Relaxed surfaces of YHfSb (P4/nmm)

Miller indices refer to the conventional cell with roughly a = 4.3 Å, c = 8.2 Å. A slab's termination, or an adsorbate's site, needn't be the most stable one. Unless it was free, the lattice is the bulk crystal's, which may come from another functional.

A (001) slab (4 Hf, 4 Sb and 4 Y atoms), relaxed in r2SCAN:
12
Lattice="4.2857 0 0 0 4.2857 0 0 0 29.1977" pbc="T T F"
Y 1.071 1.071 7.898
Sb 3.214 3.214 8.316
Hf 3.214 1.071 10.475
Hf 1.071 3.214 10.475
Sb 1.071 1.071 12.642
Y 3.214 3.214 13.403
Y 1.071 1.071 15.795
Sb 3.214 3.214 16.556
Hf 3.214 1.071 18.723
Hf 1.071 3.214 18.723
Sb 1.071 1.071 20.882
Y 3.214 3.214 21.3
